Relaxed structures: Pnnm Pd2B(010) on Pnma BaSi2O5(100)

5 cells of Pd2B(010) on 2 of BaSi2O5(100), with [100] along [001]; the film is strained by −2.4% and −2.6% in the plane and +3.7% along its normal. The learned potential PET-MAD placed the film on the substrate, for up to three pairs of terminations. DFT then relaxed up to 6 Å on each side of the interface, with the rest of the substrate held and the rest of the film rigid, and the same atoms of each slab alone.

The interface (25 B, 12 Ba, 60 O, 50 Pd and 24 Si atoms), relaxed in r2SCAN+rVV10:
171
Lattice="4.5807 0 0 0 15.316 0 0 0 46.08" pbc="T T F"
Ba 3.262 1.917 6.716
Ba 3.262 9.575 6.716
O 1.184 0.407 7.061
O 1.185 3.424 7.064
O 1.184 8.065 7.061
O 1.185 11.082 7.064
O 0.204 5.745 8.036
O 0.204 13.403 8.036
Si 0.653 4.213 8.319
Si 0.653 7.277 8.318
Si 0.653 11.871 8.319
Si 0.653 14.935 8.318
O 3.881 0.405 8.846
O 3.877 3.428 8.845
O 3.881 8.063 8.846
O 3.877 11.086 8.845
O 1.588 4.273 9.67
O 1.592 7.214 9.666
O 1.588 11.931 9.67
O 1.592 14.872 9.666
Si 2.921 0.359 10.169
Si 2.919 3.472 10.169
Si 2.921 8.017 10.169
Si 2.919 11.13 10.169
O 2.478 1.915 10.449
O 2.478 9.573 10.449
O 3.498 4.107 11.49
O 3.498 7.38 11.49
O 3.498 11.765 11.49
O 3.498 15.038 11.49
Ba 0.996 5.743 12.06
Ba 0.996 13.402 12.06
Ba 3.584 1.914 13.235
Ba 3.584 9.572 13.235
O 1.083 0.278 13.806
O 1.083 3.551 13.806
O 1.083 7.936 13.806
O 1.083 11.209 13.806
O 2.148 5.743 14.827
O 2.148 13.402 14.827
Si 1.669 4.201 15.121
Si 1.669 7.286 15.121
Si 1.669 11.859 15.121
Si 1.669 14.944 15.121
O 2.99 0.453 15.617
O 2.99 3.376 15.617
O 2.99 8.111 15.617
O 2.99 11.034 15.617
O 0.7 4.282 16.437
O 0.7 7.205 16.437
O 0.7 11.94 16.437
O 0.7 14.863 16.437
Si 3.959 0.372 16.933
Si 3.959 3.457 16.933
Si 3.959 8.03 16.933
Si 3.959 11.115 16.933
O 4.438 1.914 17.227
O 4.438 9.572 17.227
O 3.373 4.107 18.249
O 3.373 7.38 18.249
O 3.373 11.765 18.249
O 3.373 15.038 18.249
Ba 1.294 5.743 18.819
Ba 1.294 13.402 18.819
Ba 3.287 1.914 19.994
Ba 3.287 9.572 19.994
O 1.171 3.536 20.535
O 1.172 7.95 20.535
O 1.189 0.274 20.576
O 1.189 11.213 20.575
O 0.137 5.744 21.554
O 0.143 13.402 21.63
Si 0.608 4.197 21.854
Si 0.61 7.29 21.853
Si 0.623 11.854 21.904
Si 0.623 14.95 21.904
O 3.897 0.46 22.427
O 3.881 3.383 22.389
O 3.884 8.105 22.389
O 3.897 11.027 22.426
O 1.598 4.291 23.146
O 1.601 7.194 23.145
O 1.614 11.938 23.203
O 1.614 14.866 23.204
Si 2.903 0.423 23.731
Si 2.893 3.445 23.694
Si 2.894 8.043 23.693
Si 2.903 11.064 23.73
O 2.364 1.937 23.93
O 2.362 9.55 23.927
O 3.446 4.177 24.984
O 3.447 7.313 24.985
O 3.458 11.72 25.061
O 3.459 15.081 25.062
Ba 0.918 5.744 25.321
Ba 0.899 13.401 25.393
Pd 2.906 1.065 27.092
Pd 2.909 10.435 27.094
Pd 3.097 4.142 27.287
Pd 3.096 7.357 27.284
Pd 3.166 13.409 27.67
B 1.912 2.633 27.974
B 1.912 8.867 27.973
B 2.067 5.75 28.104
B 1.933 11.848 28.158
B 1.931 14.97 28.157
Pd 0.739 1.165 28.833
Pd 0.741 10.336 28.834
Pd 0.865 4.218 28.87
Pd 0.865 7.283 28.869
Pd 0.856 13.408 29.039
Pd 3.135 2.691 29.789
Pd 3.184 5.751 29.845
Pd 3.136 8.81 29.787
Pd 3.089 11.822 29.963
Pd 3.088 14.996 29.964
B 4.262 1.195 30.732
B 4.267 4.203 30.71
B 4.267 7.298 30.709
B 4.262 10.306 30.732
B 4.207 13.409 30.778
Pd 0.856 2.697 31.527
Pd 0.848 5.751 31.534
Pd 0.857 8.804 31.527
Pd 0.812 11.863 31.569
Pd 0.812 14.954 31.569
Pd 3.121 1.17 32.541
Pd 3.125 4.222 32.521
Pd 3.125 7.28 32.521
Pd 3.121 10.331 32.54
Pd 3.112 13.409 32.567
B 1.971 2.688 33.365
B 1.971 5.751 33.365
B 1.971 8.814 33.365
B 1.971 11.877 33.365
B 1.971 14.94 33.365
Pd 0.822 1.155 34.204
Pd 0.822 4.218 34.204
Pd 0.822 7.281 34.204
Pd 0.822 10.344 34.204
Pd 0.822 13.408 34.204
Pd 3.116 2.686 35.177
Pd 3.116 5.75 35.177
Pd 3.116 8.813 35.177
Pd 3.116 11.876 35.177
Pd 3.116 14.939 35.177
B 4.254 1.155 36.024
B 4.254 4.218 36.024
B 4.254 7.281 36.024
B 4.254 10.344 36.024
B 4.254 13.407 36.024
Pd 0.847 2.687 36.813
Pd 0.847 5.75 36.813
Pd 0.847 8.813 36.813
Pd 0.847 11.876 36.813
Pd 0.847 14.94 36.813
Pd 3.142 1.155 37.874
Pd 3.142 4.218 37.874
Pd 3.142 7.281 37.874
Pd 3.142 10.344 37.874
Pd 3.142 13.408 37.874
B 1.982 2.686 38.685
B 1.982 5.749 38.685
B 1.982 8.812 38.685
B 1.982 11.876 38.685
B 1.982 14.939 38.685
Pd 0.833 1.154 39.358
Pd 0.833 4.217 39.358
Pd 0.833 7.28 39.358
Pd 0.833 10.343 39.358
Pd 0.833 13.407 39.358

The strained slab of Pnnm Pd2B(010) alone (25 B and 50 Pd atoms), relaxed in r2SCAN+rVV10:
75
Lattice="4.5807 0 0 0 15.316 0 0 0 25.6" pbc="T T F"
Pd 3.153 1.157 6.842
Pd 3.153 4.22 6.842
Pd 3.153 7.283 6.842
Pd 3.153 10.347 6.842
Pd 3.153 13.41 6.842
B 1.975 2.689 7.479
B 1.975 5.752 7.479
B 1.975 8.815 7.479
B 1.974 11.878 7.479
B 1.974 14.941 7.479
Pd 0.846 1.157 8.313
Pd 0.846 4.22 8.313
Pd 0.846 7.283 8.313
Pd 0.846 10.347 8.313
Pd 0.845 13.41 8.313
Pd 3.14 2.689 9.322
Pd 3.14 5.752 9.322
Pd 3.14 8.815 9.321
Pd 3.14 11.878 9.321
Pd 3.14 14.941 9.321
B 4.286 1.157 10.155
B 4.287 4.221 10.155
B 4.286 7.284 10.155
B 4.286 10.347 10.155
B 4.286 13.41 10.155
Pd 0.859 2.689 10.971
Pd 0.859 5.752 10.971
Pd 0.859 8.816 10.971
Pd 0.859 11.879 10.971
Pd 0.859 14.942 10.971
Pd 3.139 1.158 11.955
Pd 3.139 4.221 11.956
Pd 3.139 7.284 11.956
Pd 3.139 10.347 11.956
Pd 3.139 13.411 11.956
B 1.994 2.689 12.792
B 1.994 5.753 12.792
B 1.994 8.816 12.792
B 1.994 11.879 12.792
B 1.994 14.942 12.792
Pd 0.845 1.157 13.632
Pd 0.845 4.22 13.632
Pd 0.845 7.283 13.632
Pd 0.845 10.346 13.632
Pd 0.845 13.409 13.632
Pd 3.139 2.688 14.605
Pd 3.139 5.751 14.605
Pd 3.139 8.815 14.605
Pd 3.139 11.878 14.605
Pd 3.139 14.941 14.605
B 4.277 1.157 15.451
B 4.277 4.22 15.451
B 4.277 7.283 15.451
B 4.277 10.346 15.451
B 4.277 13.409 15.451
Pd 0.87 2.689 16.241
Pd 0.87 5.752 16.241
Pd 0.87 8.815 16.241
Pd 0.87 11.878 16.241
Pd 0.87 14.941 16.241
Pd 3.165 1.157 17.302
Pd 3.165 4.22 17.302
Pd 3.165 7.283 17.302
Pd 3.165 10.346 17.302
Pd 3.165 13.41 17.302
B 2.005 2.688 18.112
B 2.005 5.751 18.112
B 2.005 8.814 18.112
B 2.005 11.877 18.112
B 2.005 14.941 18.112
Pd 0.856 1.156 18.785
Pd 0.856 4.219 18.785
Pd 0.856 7.282 18.785
Pd 0.856 10.345 18.785
Pd 0.856 13.408 18.785
